Relaxed point defects in Ca2SbScO6 (P21/c)

Each is one defect in a periodic cell, named by the atoms that it adds and removes. Nearby atoms may have rearranged, and its site needn't be the most stable one. Unless it was free, the lattice is the bulk crystal's, which may come from another functional.

Sb in place of one O atom (Ca16O47Sb9Sc8, charge +6, atomic moments summing to 0.8 μB), loosely relaxed in r2SCAN:
80
Lattice="-10.9808 0 0.0004 -5.4905 5.6433 -7.853 -5.4905 -5.6433 -7.853" pbc="T T T"
O -11.413 0.092 -13.801
O -17.185 0.169 -13.825
Ca -19.54 -0.777 -13.724
Ca -13.739 -0.249 -13.737
O -9.183 1.34 -12.572
O -15.357 -1.618 -12.182
O -9.813 -1.645 -12.06
O -14.823 1.25 -12.126
Sc -16.511 0.029 -11.867
O -17.646 1.936 -11.895
Sb -13.767 -2.729 -11.806
Sc -10.97 0.048 -11.787
Sb -8.281 -2.823 -11.692
O -12.666 -1.116 -11.535
O -12.101 1.802 -11.503
O -18.141 -1.194 -11.398
Ca -13.547 0.469 -10.12
Ca -16.545 3.22 -9.992
Ca -16.692 -2.658 -9.941
O -14.274 2.633 -9.861
O -8.807 2.572 -9.93
O -14.297 -2.859 -9.787
O -8.658 -2.95 -9.795
Ca -11.005 -2.587 -9.754
O -10.474 -0.079 -9.823
Ca -11.08 3.145 -9.808
Ca -8.244 0.192 -9.744
O -15.724 -0.491 -9.584
O -12.5 -1.067 -8.624
O -6.529 1.664 -8.587
O -12.045 1.636 -8.268
O -7.097 4.548 -8.273
O -6.947 -1.173 -8.198
O -12.605 4.492 -8.168
O -12.045 -4.005 -8.121
O -6.446 -3.969 -8.118
Sb -14.199 -1.712 -8.14
Sb -10.915 0.069 -7.909
Sb -5.615 0.168 -7.89
Sc -13.693 2.802 -7.921
Sc -8.25 2.872 -7.886
Sb -16.464 5.591 -7.857
Sc -8.204 -2.826 -7.82
Sb -10.965 5.617 -7.85
O -9.91 -1.593 -7.593
O -9.286 1.109 -7.564
O -14.759 -4.687 -7.485
O -14.644 0.37 -7.512
O -15.467 3.866 -7.45
O -9.924 4.014 -7.462
O -9.403 -4.524 -7.422
Sc -13.211 -4.065 -6.463
O -13.414 -2.116 -6.251
O -11.352 0.174 -5.996
O -6.037 0.36 -6.016
Ca -10.599 -2.954 -5.882
Ca -10.928 2.573 -5.905
O -7.803 2.988 -5.87
Ca -5.59 -3.157 -5.841
O -7.849 -2.563 -5.812
Ca -8.361 -0.159 -5.824
O -13.348 2.726 -5.812
Ca -5.565 2.698 -5.652
Ca -13.58 0.154 -5.471
O -4.429 -1.649 -4.371
O -9.84 -1.629 -4.228
O -9.377 1.324 -4.239
O -3.996 1.31 -4.142
Sb -8.245 -2.719 -3.897
Sb -2.853 -2.681 -3.892
Sc -5.576 0.048 -3.891
Sc -10.929 0.059 -3.896
O -12.748 -1.095 -3.574
O -12.244 1.621 -3.604
O -7.221 -1.114 -3.475
O -6.734 1.788 -3.503
O -10.459 -0.13 -1.892
O -5.026 -0.146 -1.894
Ca -2.734 0.301 -1.905
Ca -8.17 0.418 -1.843

Sb in place of one O atom (Ca16O47Sb9Sc8, charge -4, atomic moments summing to 0.8 μB), loosely relaxed in r2SCAN:
80
Lattice="-10.9808 0 0.0004 -5.4905 5.6433 -7.853 -5.4905 -5.6433 -7.853" pbc="T T T"
O -16.996 0.198 -13.847
Ca -19.323 -0.283 -13.733
Ca -13.782 -0.276 -13.747
O -11.692 0.365 -13.51
O -15.308 -1.748 -12.201
O -9.863 -1.683 -12.218
O -14.828 1.167 -12.193
O -9.305 1.256 -12.126
Sc -16.492 0.012 -11.805
Sc -11.054 -0.059 -11.736
Sb -13.839 2.789 -11.693
O -18.191 -1.179 -11.416
O -12.679 -1.208 -11.279
O -17.603 1.708 -11.312
O -12.28 1.645 -11.111
Ca -16.429 -2.609 -10.17
O -8.864 -2.975 -9.979
O -14.147 -3.076 -9.937
Ca -11.022 -2.439 -9.862
O -15.992 -0.195 -9.898
Ca -8.181 0.388 -9.912
O -8.748 2.707 -9.886
O -14.383 2.659 -9.841
O -10.405 -0.126 -9.747
Ca -13.75 0.254 -9.682
Ca -11.024 3.1 -9.682
Ca -16.58 3.311 -9.706
O -6.827 -4.027 -8.825
O -11.635 -3.904 -8.321
O -12.522 -1.097 -8.259
O -6.56 1.833 -8.292
O -12.419 4.433 -8.33
O -7.509 -0.825 -8.201
O -12.016 1.638 -8.207
O -7.112 4.589 -8.24
Sb -16.432 -5.358 -7.881
Sc -8.084 -2.781 -7.944
Sb -10.944 0.013 -7.856
Sb -5.651 0.104 -7.891
Sc -8.205 2.912 -7.855
Sc -13.374 -3.017 -7.834
Sc -13.761 2.853 -7.838
O -14.063 -4.821 -7.711
O -9.28 -4.576 -7.463
O -9.933 -1.626 -7.452
O -14.745 1.11 -7.478
O -15.38 3.948 -7.474
Sb -15.854 -2.333 -7.407
O -9.421 1.212 -7.44
O -9.899 4.014 -7.415
Ca -10.695 -3.154 -5.964
Ca -8.354 -0.326 -5.98
O -11.48 0.176 -5.966
Ca -5.39 2.568 -5.983
Ca -13.754 -0.301 -5.948
Ca -10.926 2.516 -5.932
O -7.875 -2.704 -5.765
O -12.945 -2.621 -5.778
O -6.205 0.386 -5.833
O -13.186 3.084 -5.847
O -7.636 3.085 -5.818
Ca -5.718 -3.085 -5.022
O -9.26 1.196 -4.415
O -3.809 1.216 -4.436
O -9.858 -1.702 -4.303
O -4.185 -1.589 -4.249
Sc -5.484 0.063 -3.972
Sb -13.753 2.834 -3.974
Sb -8.177 2.796 -3.955
Sb -13.629 -2.786 -3.937
Sc -10.956 0.015 -3.945
O -12.14 1.722 -3.761
O -7.072 -1.335 -3.553
O -12.588 -1.172 -3.472
O -6.571 1.728 -3.494
O -10.365 -0.11 -2.026
Ca -8.118 0.223 -1.969
Ca -2.713 0.252 -2.002
O -4.944 -0.224 -1.934
Sb -5.42 -0.002 -0.023

Sb in place of one Ca atom (Ca15O48Sb9Sc8, charge +3), loosely relaxed in r2SCAN:
80
Lattice="-10.9808 0 0.0004 -5.4905 5.6433 -7.853 -5.4905 -5.6433 -7.853" pbc="T T T"
Ca -13.796 -0.261 -13.8
O -16.97 0.161 -13.803
O -11.501 0.175 -13.779
Ca -19.258 -0.238 -13.724
O -14.808 1.212 -12.28
O -9.353 1.217 -12.166
O -15.355 -1.724 -12.143
O -9.829 -1.71 -12.141
Sb -19.193 -2.817 -11.776
Sc -16.448 -0.002 -11.822
Sc -10.923 -0.031 -11.804
Sb -13.776 -2.82 -11.748
O -18.112 -1.183 -11.369
O -17.633 1.677 -11.408
O -12.867 -0.992 -11.183
O -12.31 1.527 -11.19
O -14.286 -3.062 -9.868
O -8.688 -2.99 -9.869
O -14.309 2.346 -9.874
O -8.721 2.651 -9.866
Ca -16.551 -2.566 -9.829
Ca -10.954 -2.64 -9.791
O -10.457 -0.23 -9.769
Ca -8.164 0.285 -9.826
Sb -13.5 0.41 -9.8
Ca -16.605 3.114 -9.836
Ca -11.004 3.151 -9.834
O -15.459 -0.143 -9.749
O -12.216 1.489 -8.513
O -6.949 -1.124 -8.358
O -12.743 -0.972 -8.447
O -6.518 1.581 -8.304
O -12.058 -4.001 -8.222
O -6.544 -4.023 -8.245
O -12.574 4.5 -8.241
O -7.081 4.518 -8.225
Sc -13.764 -2.848 -7.864
Sc -8.2 -2.83 -7.86
Sb -10.969 -0.018 -7.887
Sc -8.226 2.831 -7.85
Sb -5.492 5.636 -7.85
Sb -16.404 0.008 -7.819
Sc -13.77 2.875 -7.78
O -14.882 -4.534 -7.462
O -9.384 -4.515 -7.513
O -9.968 -1.66 -7.485
O -9.433 1.139 -7.497
O -9.929 3.995 -7.486
O -15.378 -1.615 -7.416
O -14.836 1.122 -7.408
O -15.411 4.009 -7.442
O -11.548 0.194 -6.033
Ca -10.937 -3.124 -5.895
Ca -5.373 -3.098 -5.943
Ca -8.31 -0.251 -5.898
O -6.028 0.188 -5.944
Ca -5.435 2.539 -5.851
O -13.227 -2.64 -5.844
O -7.66 -2.622 -5.822
Ca -13.81 -0.279 -5.815
Ca -10.889 2.552 -5.839
O -13.189 3.02 -5.83
O -7.704 3.082 -5.769
O -9.306 1.187 -4.361
O -9.841 -1.717 -4.291
O -4.372 -1.721 -4.269
O -3.832 1.215 -4.299
Sb -8.274 -2.832 -3.967
Sb -2.748 -2.818 -3.927
Sc -10.983 0.002 -3.924
Sc -5.5 0.007 -3.927
O -12.667 -1.188 -3.551
O -12.117 1.7 -3.583
O -6.645 1.785 -3.551
O -7.177 -1.287 -3.442
Ca -2.689 0.271 -1.96
O -10.452 -0.212 -1.904
O -5.007 -0.136 -1.914
Ca -8.165 0.285 -1.946
Sb -5.492 -0.001 -0.004

Sb in place of one Ca atom (Ca15O48Sb9Sc8, charge +2, atomic moments summing to 0.9 μB), loosely relaxed in r2SCAN:
80
Lattice="-10.9808 0 0.0004 -5.4905 5.6433 -7.853 -5.4905 -5.6433 -7.853" pbc="T T T"
Ca -13.796 -0.271 -13.776
O -16.985 0.167 -13.808
O -11.501 0.17 -13.785
Ca -19.274 -0.256 -13.727
O -15.338 -1.715 -12.154
O -14.796 1.2 -12.233
O -9.329 1.208 -12.175
O -9.829 -1.705 -12.147
Sb -13.757 -2.82 -11.757
Sc -16.463 -0.003 -11.818
Sc -10.943 -0.009 -11.787
O -18.128 -1.19 -11.37
O -17.63 1.687 -11.406
O -12.77 -1.091 -11.253
O -12.221 1.626 -11.285
O -14.277 -3.039 -9.869
O -8.719 -3.006 -9.876
O -14.288 2.485 -9.878
O -8.733 2.646 -9.87
Ca -16.555 -2.557 -9.826
Ca -10.991 -2.596 -9.801
O -15.708 -0.168 -9.753
O -10.447 -0.213 -9.759
Ca -8.163 0.286 -9.825
Sb -13.582 0.371 -9.757
Ca -16.589 3.111 -9.832
Ca -11.018 3.138 -9.837
O -12.145 1.536 -8.427
O -6.55 -4.026 -8.251
O -7.012 -1.127 -8.315
O -12.666 -1.036 -8.344
O -6.531 1.597 -8.283
O -12.054 -4.007 -8.24
O -12.575 4.514 -8.247
O -7.081 4.516 -8.23
Sc -13.758 -2.852 -7.855
Sc -8.216 -2.831 -7.859
Sb -10.959 -0.009 -7.869
Sc -8.23 2.827 -7.85
Sb -5.493 5.633 -7.85
Sb -16.441 -0.006 -7.835
Sc -13.747 2.871 -7.803
O -14.882 -4.54 -7.46
O -9.387 -4.522 -7.489
O -9.952 -1.654 -7.473
O -14.815 1.083 -7.498
O -9.409 1.13 -7.477
O -9.93 3.999 -7.474
O -15.396 -1.628 -7.427
O -15.408 4.004 -7.438
O -11.527 0.191 -5.998
O -6.01 0.196 -5.951
Ca -10.929 -3.117 -5.896
Ca -5.395 -3.106 -5.917
Ca -8.301 -0.262 -5.886
Ca -5.438 2.547 -5.855
O -13.217 -2.641 -5.84
O -7.68 -2.625 -5.831
Ca -13.802 -0.289 -5.849
Ca -10.891 2.546 -5.848
O -13.192 3.013 -5.833
O -7.709 3.053 -5.793
O -9.835 -1.715 -4.306
O -4.36 -1.717 -4.284
O -9.304 1.19 -4.347
O -3.826 1.211 -4.334
Sb -8.253 -2.825 -3.956
Sb -2.746 -2.819 -3.927
Sc -10.982 -0.001 -3.927
Sc -5.492 0.007 -3.927
Sb -13.714 2.822 -3.926
O -12.125 1.7 -3.57
O -6.642 1.755 -3.552
O -12.663 -1.191 -3.54
O -7.178 -1.233 -3.486
Ca -8.165 0.288 -1.959
Ca -2.677 0.274 -1.96
O -10.452 -0.205 -1.902
O -4.985 -0.151 -1.912
Sb -5.491 0 -0.007

Sb in place of one Sc atom (Ca16O48Sb9Sc7, charge +2), loosely relaxed in r2SCAN:
80
Lattice="-10.9808 0 0.0004 -5.4905 5.6433 -7.853 -5.4905 -5.6433 -7.853" pbc="T T T"
Ca -19.226 -0.268 -13.79
Ca -13.857 -0.288 -13.778
O -16.954 0.174 -13.798
O -11.526 0.192 -13.696
O -15.279 -1.689 -12.159
O -9.913 -1.637 -12.186
O -9.387 1.126 -12.192
O -14.77 1.178 -12.166
Sb -19.209 -2.813 -11.775
Sc -16.476 -0.001 -11.779
Sb -10.984 0 -11.78
Sb -13.738 2.812 -11.786
O -18.182 -1.177 -11.392
O -12.589 -1.122 -11.38
O -12.059 1.632 -11.372
O -17.671 1.686 -11.4
O -14.213 -2.965 -9.894
O -8.757 -2.991 -9.888
O -10.444 -0.197 -9.866
O -14.224 2.619 -9.885
O -8.783 2.619 -9.882
Ca -11.043 -2.609 -9.757
Ca -16.528 -2.549 -9.806
O -15.995 -0.177 -9.761
Ca -13.722 0.268 -9.77
Ca -8.115 0.286 -9.775
Ca -16.536 3.092 -9.831
Ca -11.06 3.136 -9.786
O -12.556 -1.127 -8.259
O -12.052 1.613 -8.282
O -12.071 -4.033 -8.234
O -6.547 -4.025 -8.202
O -7.079 -1.131 -8.213
O -6.559 1.632 -8.247
O -12.577 4.527 -8.221
O -7.082 4.543 -8.192
Sc -13.728 -2.823 -7.854
Sc -8.237 -2.824 -7.852
Sb -10.999 0.004 -7.854
Sc -13.729 2.821 -7.853
Sc -8.238 2.821 -7.854
Sb -16.46 5.636 -7.854
Sb -5.496 -0.001 -7.85
O -9.397 -4.514 -7.492
O -15.386 -1.613 -7.473
O -9.93 -1.623 -7.508
O -14.878 1.114 -7.488
O -9.391 1.093 -7.522
O -9.918 4.008 -7.462
O -14.903 -4.519 -7.448
O -15.404 4.029 -7.422
O -11.509 0.183 -5.956
Ca -10.928 -3.097 -5.9
Ca -5.427 -3.041 -5.949
Ca -13.805 -0.275 -5.885
Ca -8.313 -0.288 -5.91
O -6.011 0.161 -5.945
Ca -10.922 2.549 -5.875
Ca -5.419 2.504 -5.921
O -13.244 -2.682 -5.813
O -7.715 -2.656 -5.82
O -13.232 3.025 -5.822
O -7.697 3.021 -5.827
O -3.842 1.249 -4.352
O -9.832 -1.715 -4.314
O -4.343 -1.714 -4.316
O -9.299 1.192 -4.346
Sb -2.759 -2.807 -3.909
Sc -10.983 -0.001 -3.927
Sc -5.493 -0.001 -3.928
Sb -8.228 2.804 -3.946
O -7.142 -1.25 -3.501
O -12.667 -1.195 -3.509
O -12.133 1.714 -3.542
O -6.64 1.717 -3.542
Ca -8.161 0.272 -1.97
O -10.455 -0.186 -1.899
O -4.974 -0.16 -1.908
Ca -2.671 0.286 -1.945
Sb -5.488 -0.001 -0.003

One Ca vacancy (Ca39O120Sb20Sc20, charge -2), relaxed in r2SCAN:
199
Lattice="10.9809 -5.6433 7.8528 10.9807 -5.6433 -7.8536 5.4905 11.2866 7.853" pbc="T T T"
Sb 10.977 -5.639 -7.849
O 12.673 -4.444 -4.319
O 12.158 -1.679 -4.322
Sb 8.24 -2.845 -3.918
Sb 13.73 -2.817 -3.927
O 9.93 -3.814 -3.673
O 9.291 -1.164 -3.562
O 14.802 -6.835 -3.506
O 15.333 -3.926 -3.542
O 18.696 -8.639 -2.027
Ca 16.407 -8.176 -1.964
Ca 13.793 -5.351 -1.965
O 13.206 -2.987 -2.021
O 7.72 -2.859 -2.036
Ca 5.434 -2.547 -1.955
Ca 10.896 -2.542 -1.969
Ca 16.407 -2.526 -1.966
Ca 8.284 0.232 -1.962
Ca 13.79 0.278 -1.966
O 11.526 -5.806 -1.896
O 17.01 -5.818 -1.907
O 11.502 -0.19 -1.905
O 20.903 -9.654 -0.417
O 14.889 -6.755 -0.4
O 15.423 -4.006 -0.413
O 3.878 -1.105 -0.38
O 9.385 -1.117 -0.369
O 14.887 -1.109 -0.391
O 9.914 1.627 -0.41
O 15.408 1.626 -0.421
O 14.875 4.529 -0.392
O 10.036 -3.911 -0.277
Sc 8.238 -2.927 -0.067
Sc 19.223 -8.461 0.007
Sb 10.968 -5.624 -0.011
Sb 16.476 -5.64 -0.004
Sc 13.727 -2.824 0.003
Sb 5.48 -0.007 0.005
Sb 10.973 -0.005 -0.002
Sb 16.479 0.007 -0.002
Sc 8.233 2.815 -0.004
Sc 13.724 2.819 -0.005
O 17.532 -7.272 0.395
O 12.607 -4.537 0.381
O 18.072 -4.532 0.39
O 6.552 -1.626 0.395
O 12.071 -1.607 0.42
O 17.528 -1.632 0.409
O 7.073 1.116 0.387
O 12.567 1.114 0.371
O 18.063 1.121 0.395
O 12.038 4.006 0.395
O 15.935 -5.453 1.895
O 21.437 -5.445 1.896
Ca 11.033 -3.105 1.932
Ca 8.162 -0.325 1.921
O 4.951 0.185 1.908
O 10.45 0.189 1.903
O 15.949 0.19 1.901
O 10.468 5.823 1.904
O 15.944 5.83 1.899
Ca 22.017 -8.749 2.004
O 19.731 -8.256 2.006
Ca 13.641 -5.931 1.954
Ca 19.149 -5.939 1.983
Ca 16.545 -3.109 1.967
O 8.747 -2.649 2.022
O 14.262 -2.626 2.024
O 19.74 -2.647 2.031
Ca 2.644 -0.282 1.988
Ca 13.657 -0.271 1.954
Ca 19.145 -0.289 1.955
Ca 5.566 2.534 1.962
Ca 11.055 2.542 1.965
Ca 16.525 2.563 1.999
O 3.284 3.016 2.025
O 8.76 2.999 2.014
O 14.222 2.96 2.004
Ca 13.659 5.348 1.982
O 12.624 6.904 3.406
O 17.629 -7.329 3.53
O 12.671 -4.451 3.526
O 23.645 -4.451 3.526
O 18.145 -4.447 3.518
O 6.636 -1.712 3.546
O 12.13 -1.709 3.538
O 17.62 -1.712 3.543
O 7.186 1.187 3.51
O 12.657 1.192 3.511
O 18.154 1.196 3.523
O 6.638 3.93 3.539
O 12.132 3.931 3.535
O 17.637 3.96 3.55
Sc 16.468 -5.654 3.919
Sc 10.983 -5.64 3.928
Sc 21.953 -5.644 3.924
Sb 8.237 -2.826 3.921
Sb 13.725 -2.819 3.924
Sb 19.214 -2.828 3.932
Sc 5.497 0.002 3.925
Sc 10.982 0.003 3.922
Sc 16.473 0.002 3.93
Sc 21.956 0 3.921
Sb 8.242 2.823 3.921
Sb 13.724 2.824 3.932
Sb 19.211 2.832 3.934
Sc 5.503 5.652 3.927
Sc 11.059 5.669 3.977
Sc 16.388 5.67 3.982
O 14.862 4.377 4.236
O 14.776 -6.827 4.332
O 9.834 -3.935 4.32
O 15.32 -3.931 4.308
O 20.813 -3.93 4.315
O 9.3 -1.195 4.33
O 14.789 -1.195 4.339
O 20.268 -1.194 4.345
O 9.837 1.711 4.315
O 15.31 1.677 4.314
O 20.804 1.711 4.322
O 3.823 4.451 4.339
O 9.295 4.452 4.306
O 9.834 7.365 4.306
O 13.201 -3.001 5.832
O 18.682 -3.024 5.831
O 24.175 -3.011 5.825
O 7.712 2.638 5.828
O 13.19 2.592 5.821
O 18.675 2.641 5.834
O 7.709 8.279 5.831
O 16.964 -5.811 5.947
Ca 13.802 -5.351 5.892
Ca 10.909 -2.532 5.888
Ca 16.397 -2.544 5.891
Ca 21.887 -2.535 5.891
O 11.51 -0.192 5.946
Ca 8.317 0.289 5.887
Ca 13.802 0.285 5.9
Ca 19.291 0.296 5.897
Ca 24.767 0.292 5.892
Ca 10.918 3.138 5.886
Ca 16.363 3.148 5.878
Ca 8.365 5.928 5.893
Ca 5.422 8.753 5.889
O 11.515 -5.827 5.957
O 17.009 -0.202 5.951
O 22.477 -0.187 5.951
O 6.045 5.464 5.951
O 11.344 5.48 5.956
O 9.923 1.638 7.437
O 15.414 1.623 7.437
O 20.902 1.63 7.443
O 15.405 -4.011 7.455
O 9.393 -1.106 7.459
O 14.883 -1.117 7.472
O 20.363 -1.114 7.469
O 9.362 4.54 7.529
O 9.904 7.293 7.478
O 14.951 4.467 7.563
Sc 13.731 2.876 7.815
Sc 13.721 -2.819 7.862
Sb 10.988 0.009 7.85
Sb 16.478 0.004 7.853
Sb 21.963 0 7.858
Sc 8.241 2.827 7.856
Sc 19.213 2.833 7.852
Sb 10.992 5.66 7.857
Sc 8.231 8.47 7.863
O 12.578 -4.53 8.239
O 12.579 1.121 8.233
O 18.076 1.111 8.24
O 23.574 1.102 8.212
O 12.043 -1.625 8.266
O 17.533 -1.63 8.263
O 12.039 4.025 8.266
O 17.577 4.046 8.269
O 6.539 9.655 8.267
O 12.507 6.811 8.359
Ca 13.657 -0.268 9.812
Ca 19.174 -0.282 9.829
O 15.949 0.194 9.756
Ca 11.06 2.545 9.812
Ca 22.046 2.533 9.823
Ca 16.526 2.568 9.785
Ca 13.672 5.361 9.792
O 10.435 5.816 9.771
O 15.972 5.822 9.775
Ca 11.058 8.18 9.809
O 14.234 2.995 9.882
O 19.747 3.009 9.876
O 8.761 8.658 9.885
O 18.159 1.196 11.366
O 12.123 3.933 11.405
O 17.616 3.928 11.399
O 12.671 6.82 11.399
Sb 13.724 2.822 11.78
Sb 19.218 2.823 11.779
O 15.321 1.707 12.17
O 14.79 4.448 12.195

Ca in place of one Sc atom (Ca41O120Sb20Sc19, charge -1), relaxed in r2SCAN:
200
Lattice="10.9809 -5.6433 7.8528 10.9807 -5.6433 -7.8536 5.4905 11.2866 7.853" pbc="T T T"
O 12.775 -4.403 -4.404
O 12.147 -1.685 -4.307
Ca 10.98 -5.643 -3.927
Sb 8.215 -2.791 -3.92
Sb 13.758 -2.803 -3.94
O 14.805 -6.852 -3.523
O 15.37 -3.903 -3.546
O 9.787 -3.828 -3.5
O 9.259 -1.135 -3.537
O 18.675 -8.645 -2.032
Ca 16.394 -8.173 -1.959
Ca 13.807 -5.355 -1.985
O 7.668 -2.968 -2.012
O 13.218 -3.002 -2.028
Ca 5.397 -2.527 -1.96
Ca 10.921 -2.535 -1.959
Ca 16.406 -2.531 -1.953
Ca 8.3 0.295 -1.954
Ca 13.791 0.286 -1.956
O 16.992 -5.823 -1.905
O 11.5 -0.181 -1.903
O 11.582 -5.879 -1.796
O 14.868 -6.751 -0.385
O 9.922 -4.015 -0.392
O 15.41 -4.012 -0.404
O 3.894 -1.112 -0.385
O 9.383 -1.111 -0.386
O 14.879 -1.114 -0.382
O 9.915 1.632 -0.403
O 15.408 1.625 -0.407
O 14.88 4.511 -0.441
Sc 19.222 -8.469 -0.005
Sb 16.466 -5.644 -0.001
Sc 8.233 -2.819 -0.006
Sc 13.721 -2.828 0.001
Sb 5.485 0.005 0.005
Sb 10.978 0.001 -0.001
Sb 16.473 0 -0.001
Sc 13.729 2.829 -0.003
O 17.528 -7.271 0.4
O 12.571 -4.511 0.439
O 18.063 -4.529 0.381
O 6.55 -1.62 0.412
O 12.043 -1.625 0.406
O 17.535 -1.631 0.401
O 7.084 1.117 0.384
O 12.572 1.114 0.381
O 18.067 1.112 0.385
O 12.041 4.012 0.402
O 15.869 5.879 1.794
O 15.946 -5.453 1.903
O 21.429 -5.454 1.901
O 4.952 0.191 1.903
O 10.447 0.181 1.901
O 15.951 0.181 1.902
O 10.458 5.824 1.903
Ca 22.029 -8.764 1.997
O 19.725 -8.26 2.018
Ca 13.66 -5.932 1.975
Ca 19.143 -5.922 1.959
Ca 11.047 -3.104 1.964
Ca 16.54 -3.104 1.961
O 8.755 -2.635 2.021
O 14.256 -2.63 2.024
O 19.742 -2.642 2.02
Ca 2.655 -0.311 1.956
Ca 8.159 -0.288 1.959
Ca 13.66 -0.285 1.955
Ca 19.15 -0.294 1.953
Ca 5.574 2.537 1.966
Ca 11.044 2.532 1.951
Ca 16.528 2.536 1.958
O 8.758 3.009 2.023
O 14.231 3.001 2.025
O 3.318 3.075 2.011
Ca 13.645 5.356 1.988
O 17.598 -7.342 3.534
O 12.665 -4.45 3.528
O 18.151 -4.448 3.52
O 23.641 -4.449 3.523
O 6.641 -1.706 3.536
O 12.128 -1.709 3.541
O 17.617 -1.72 3.541
O 18.192 1.135 3.536
O 7.183 1.189 3.516
O 12.653 1.174 3.504
O 17.662 3.827 3.501
O 6.643 3.939 3.541
O 12.078 3.902 3.544
O 12.643 6.854 3.522
Sc 10.98 -5.643 3.926
Sc 16.466 -5.636 3.928
Sc 21.953 -5.641 3.923
Sb 8.231 -2.822 3.924
Sb 13.726 -2.818 3.925
Sb 19.215 -2.821 3.926
Sc 5.488 0.004 3.923
Sc 10.974 -0.003 3.924
Sc 16.478 -0.001 3.928
Sc 21.965 -0.007 3.923
Sb 8.234 2.822 3.926
Sb 13.692 2.804 3.938
Sb 19.236 2.791 3.918
Sc 5.495 5.647 3.928
Sc 10.981 5.64 3.93
O 14.782 -6.828 4.337
O 9.83 -3.932 4.301
O 15.32 -3.932 4.309
O 20.814 -3.923 4.311
O 9.294 -1.194 4.331
O 14.79 -1.194 4.328
O 20.28 -1.195 4.332
O 9.826 1.705 4.311
O 15.304 1.689 4.304
O 20.834 1.7 4.317
O 3.817 4.469 4.349
O 9.286 4.455 4.337
O 9.829 7.35 4.316
O 14.671 4.408 4.395
O 13.208 -2.992 5.83
O 18.689 -3 5.831
O 24.175 -3.013 5.826
O 7.711 2.635 5.83
O 13.153 2.57 5.84
O 18.707 2.617 5.834
O 7.715 8.279 5.831
O 11.518 -5.832 5.934
Ca 13.797 -5.346 5.899
Ca 10.915 -2.533 5.873
Ca 16.396 -2.533 5.887
Ca 21.891 -2.539 5.89
O 11.5 -0.19 5.95
O 22.486 -0.189 5.949
Ca 8.302 0.28 5.888
Ca 13.795 0.266 5.89
Ca 19.289 0.279 5.893
Ca 24.771 0.289 5.876
Ca 10.896 3.107 5.886
Ca 16.405 3.119 5.853
O 11.517 5.453 5.949
Ca 8.311 5.933 5.894
Ca 13.814 5.956 5.895
Ca 5.422 8.748 5.888
O 16.99 -5.817 5.952
O 17.002 -0.188 5.951
O 6.023 5.463 5.952
O 9.904 -4.008 7.367
O 15.41 -4.008 7.448
O 9.917 1.625 7.445
O 15.417 1.638 7.435
O 9.919 7.264 7.44
O 9.381 -1.111 7.465
O 14.881 -1.106 7.46
O 20.369 -1.113 7.471
O 20.904 1.628 7.452
O 9.385 4.527 7.469
O 14.868 4.531 7.495
Sb 10.969 -5.632 7.822
Sc 13.724 2.816 7.84
Sb 10.984 5.639 7.847
Sc 13.727 -2.814 7.865
Sc 19.214 -2.816 7.853
Sb 10.979 -0.006 7.854
Sb 16.472 0.007 7.851
Sb 21.966 0.001 7.853
Sc 8.237 2.817 7.852
Sc 19.21 2.825 7.857
Sb 16.482 5.633 7.882
Sc 8.236 8.463 7.858
O 12.583 -4.53 8.208
O 12.57 1.107 8.244
O 18.07 1.111 8.24
O 23.565 1.107 8.237
O 12.575 6.756 8.237
O 6.549 9.66 8.245
O 12.034 -1.637 8.27
O 17.534 -1.625 8.26
O 12.041 4.01 8.257
O 17.546 4.008 8.337
Ca 13.656 -0.265 9.815
Ca 19.148 -0.279 9.817
O 15.95 0.191 9.755
Ca 11.055 2.534 9.818
Ca 16.535 2.534 9.833
Ca 22.037 2.53 9.811
Ca 13.654 5.347 9.806
O 10.46 5.818 9.753
O 15.934 5.833 9.771
Ca 11.073 8.171 9.812
O 14.243 2.993 9.875
O 19.757 3.002 9.883
O 8.801 8.613 9.864
O 18.156 1.195 11.375
O 12.13 3.933 11.395
O 17.62 3.932 11.404
O 12.669 6.829 11.368
Sb 13.724 2.819 11.78
Sb 19.219 2.823 11.781
O 15.323 1.71 12.164
O 14.786 4.45 12.177
